Relaxed structures: Fm-3m TaC(100) on P4/nmm BiOCl(001)

8 cells of TaC(100) on 5 of BiOCl(001), with [010] along [120]; the film is strained by −2.3% and −2.3% in the plane and +0.7% along its normal. The learned potential PET-MAD placed the film on the substrate, for up to three pairs of terminations. DFT then relaxed up to 6 Å on each side of the interface, with the rest of the substrate held and the rest of the film rigid, and the same atoms of each slab alone.

The interface (30 Bi, 48 C, 30 Cl, 30 O and 48 Ta atoms), relaxed in r2SCAN+rVV10:
186
Lattice="3.8929 7.7858 0 -7.7858 3.8929 0 0 0 48" pbc="T T F"
Cl -5.84 3.897 6.926
Cl -1.947 3.897 6.926
Cl 1.946 3.897 6.926
Cl -1.947 7.79 6.926
Cl 1.946 7.79 6.926
Bi -0.005 1.946 8.301
Bi -3.898 5.839 8.301
Bi -0.005 5.839 8.301
Bi -3.898 9.732 8.301
Bi -0.005 9.732 8.301
O -0.001 0.004 9.556
O -1.948 1.949 9.554
O -3.894 3.897 9.556
O -0.001 3.897 9.556
O -5.841 5.842 9.554
O -1.948 5.842 9.554
O 1.945 5.842 9.554
O -3.894 7.79 9.556
O -0.001 7.79 9.556
O -1.948 9.735 9.554
Bi -5.841 3.898 10.804
Bi -1.949 3.898 10.804
Bi 1.944 3.898 10.804
Bi -1.949 7.79 10.804
Bi 1.944 7.79 10.804
Cl -3.893 1.946 12.143
Cl 0 1.947 12.143
Cl -3.893 5.839 12.143
Cl 0 5.839 12.143
Cl -3.893 9.732 12.143
Cl -5.839 3.893 14.318
Cl -1.947 3.893 14.318
Cl 1.947 3.893 14.318
Cl -1.947 7.786 14.318
Cl 1.947 7.786 14.318
Bi -3.893 1.946 15.649
Bi 0 1.947 15.649
Bi -3.893 5.839 15.649
Bi 0 5.839 15.649
Bi -3.893 9.732 15.649
O 0 0 16.907
O -1.947 1.946 16.907
O -3.893 3.893 16.907
O 0 3.893 16.907
O -5.839 5.839 16.907
O -1.947 5.839 16.907
O 1.947 5.839 16.907
O -3.893 7.786 16.907
O 0 7.786 16.907
O -1.946 9.732 16.907
Bi -5.839 3.893 18.165
Bi -1.947 3.893 18.165
Bi 1.947 3.893 18.165
Bi -1.947 7.786 18.165
Bi 1.947 7.786 18.165
Cl -3.893 1.946 19.495
Cl 0 1.947 19.495
Cl -3.893 5.839 19.495
Cl 0 5.839 19.495
Cl -3.893 9.732 19.495
Cl -5.839 3.893 21.67
Cl -1.947 3.893 21.67
Cl 1.947 3.893 21.67
Cl -1.947 7.786 21.67
Cl 1.947 7.786 21.67
Bi -3.889 1.947 22.993
Bi 0 1.951 22.993
Bi -3.893 5.836 22.993
Bi -0.004 5.84 22.994
Bi -3.893 9.733 23.005
O 0.008 0.017 24.254
O -1.93 1.948 24.252
O -3.894 3.877 24.253
O 0 3.909 24.253
O -5.839 5.84 24.275
O -1.963 5.841 24.253
O 1.93 5.849 24.254
O -3.901 7.769 24.253
O -0.002 7.787 24.274
O -1.928 9.725 24.253
Bi -5.831 3.885 25.475
Bi -1.947 3.894 25.503
Bi 1.938 3.902 25.474
Bi -1.956 7.778 25.476
Bi 1.954 7.796 25.475
Cl -3.894 9.732 26.752
Cl -3.718 1.922 26.936
Cl 0.031 2.124 26.934
Cl -3.921 5.662 26.939
Cl -0.176 5.868 26.938
C -1.941 3.902 29.645
C -0.977 0.964 29.704
C -4.88 2.938 29.703
C 0.997 4.866 29.703
C -5.835 5.849 29.716
C -2.906 6.841 29.702
C 0.005 7.795 29.716
Ta -2.937 1.953 29.841
Ta 0.007 2.907 29.842
Ta -3.89 4.898 29.84
Ta -0.946 5.851 29.84
C -3.888 9.742 29.772
Ta -6.809 3.892 29.895
Ta 1.963 6.82 29.895
Ta -4.859 7.806 29.895
Ta -1.952 8.77 29.895
Ta -0.979 0.997 32.043
C -2.917 1.958 31.956
Ta -4.845 2.941 32.042
C 0.003 2.927 31.956
C -6.809 3.902 31.97
Ta -1.942 3.902 32.008
C -3.885 4.878 31.955
Ta 0.963 4.865 32.043
Ta -5.834 5.848 32.042
C -0.966 5.846 31.955
Ta -2.903 6.806 32.042
C 1.952 6.82 31.969
C -4.86 7.795 31.97
Ta 0.006 7.795 32.041
C -1.941 8.77 31.97
Ta -3.888 9.742 32.076
Ta -2.917 1.948 34.185
Ta 0.012 2.927 34.185
Ta -6.811 3.9 34.214
Ta -3.895 4.878 34.184
Ta -0.966 5.856 34.184
Ta 1.954 6.818 34.214
Ta -4.858 7.798 34.214
Ta -1.944 8.772 34.214
C -0.969 0.983 34.284
C -4.861 2.929 34.284
C -1.941 3.902 34.262
C 0.978 4.875 34.284
C -5.834 5.849 34.285
C -2.914 6.822 34.284
C 0.005 7.795 34.285
C -3.888 9.742 34.31
Ta -0.968 0.983 36.512
C -2.914 1.956 36.512
Ta -4.86 2.929 36.512
C 0.006 2.929 36.512
C -6.807 3.902 36.512
Ta -1.941 3.902 36.512
C -3.887 4.875 36.512
Ta 0.979 4.875 36.512
Ta -5.834 5.849 36.512
C -0.968 5.849 36.512
Ta -2.914 6.822 36.512
C 1.952 6.822 36.512
C -4.86 7.795 36.512
Ta 0.006 7.795 36.512
C -1.941 8.768 36.512
Ta -3.887 9.742 36.512
Ta -2.916 1.957 38.696
Ta 0.004 2.93 38.696
Ta -6.809 3.903 38.696
Ta -3.889 4.877 38.696
Ta -0.969 5.85 38.696
Ta 1.95 6.823 38.696
Ta -4.862 7.796 38.696
Ta -1.943 8.77 38.696
C -0.97 0.984 38.776
C -4.863 2.931 38.776
C -1.943 3.904 38.776
C 0.977 4.877 38.776
C -5.836 5.851 38.776
C -2.916 6.824 38.776
C 0.004 7.797 38.776
C -3.889 9.743 38.776
Ta -0.964 0.988 40.848
Ta -4.857 2.934 40.848
Ta -1.938 3.907 40.848
Ta 0.982 4.881 40.848
Ta -5.831 5.854 40.848
Ta -2.911 6.827 40.848
Ta 0.009 7.8 40.848
Ta -3.884 9.747 40.848
C -2.911 1.959 41.093
C 0.009 2.933 41.093
C -6.804 3.906 41.093
C -3.884 4.879 41.093
C -0.965 5.852 41.093
C 1.955 6.826 41.093
C -4.857 7.799 41.093
C -1.938 8.772 41.093

The strained slab of Fm-3m TaC(100) alone (48 C and 48 Ta atoms), relaxed in r2SCAN+rVV10:
96
Lattice="3.8929 7.7858 0 -7.7858 3.8929 0 0 0 25.6" pbc="T T F"
C -0.966 0.982 7.081
C -4.859 2.928 7.081
C -1.939 3.901 7.081
C 0.981 4.875 7.081
C -5.832 5.848 7.081
C -2.912 6.821 7.081
C 0.008 7.794 7.081
C -3.885 9.741 7.081
Ta -2.912 1.955 7.294
Ta 0.008 2.928 7.293
Ta -6.805 3.901 7.294
Ta -3.885 4.875 7.294
Ta -0.966 5.848 7.294
Ta 1.954 6.821 7.294
Ta -4.859 7.794 7.293
Ta -1.939 8.768 7.293
C -2.913 1.955 9.374
C 0.007 2.927 9.374
C -6.806 3.901 9.374
C -3.885 4.875 9.374
C -0.967 5.848 9.374
C 1.954 6.82 9.374
C -4.86 7.794 9.374
C -1.939 8.768 9.374
Ta -0.967 0.982 9.46
Ta -4.859 2.928 9.46
Ta -1.939 3.901 9.46
Ta 0.979 4.874 9.46
Ta -5.833 5.847 9.46
Ta -2.913 6.822 9.46
Ta 0.007 7.794 9.46
Ta -3.886 9.74 9.46
Ta -2.915 1.955 11.612
Ta 0.006 2.929 11.612
Ta -6.808 3.901 11.613
Ta -3.887 4.876 11.612
Ta -0.967 5.848 11.612
Ta 1.951 6.822 11.612
Ta -4.86 7.794 11.612
Ta -1.941 8.769 11.612
C -0.968 0.982 11.694
C -4.86 2.93 11.694
C -1.941 3.902 11.694
C 0.98 4.875 11.694
C -5.833 5.847 11.694
C -2.913 6.822 11.694
C 0.005 7.795 11.694
C -3.888 9.741 11.694
Ta -0.966 0.982 13.923
C -2.912 1.955 13.923
Ta -4.859 2.928 13.923
C 0.008 2.928 13.923
C -6.805 3.901 13.923
Ta -1.939 3.901 13.923
C -3.885 4.875 13.923
Ta 0.981 4.875 13.923
Ta -5.832 5.848 13.923
C -0.966 5.848 13.923
Ta -2.912 6.821 13.923
C 1.954 6.821 13.923
C -4.859 7.794 13.923
Ta 0.007 7.794 13.923
C -1.939 8.768 13.923
Ta -3.885 9.741 13.923
Ta -2.914 1.956 16.107
Ta 0.006 2.929 16.107
Ta -6.807 3.903 16.107
Ta -3.887 4.876 16.107
Ta -0.968 5.849 16.107
Ta 1.952 6.822 16.107
Ta -4.86 7.796 16.107
Ta -1.941 8.769 16.107
C -0.968 0.984 16.187
C -4.861 2.93 16.187
C -1.941 3.903 16.187
C 0.979 4.876 16.187
C -5.834 5.85 16.187
C -2.914 6.823 16.187
C 0.005 7.796 16.187
C -3.888 9.743 16.187
Ta -0.963 0.987 18.259
Ta -4.855 2.933 18.259
Ta -1.936 3.906 18.259
Ta 0.984 4.88 18.259
Ta -5.829 5.853 18.259
Ta -2.909 6.826 18.259
Ta 0.011 7.8 18.259
Ta -3.882 9.746 18.259
C -2.909 1.959 18.504
C 0.011 2.932 18.504
C -6.802 3.905 18.504
C -3.882 4.878 18.504
C -0.963 5.852 18.504
C 1.957 6.825 18.504
C -4.856 7.798 18.504
C -1.936 8.771 18.504
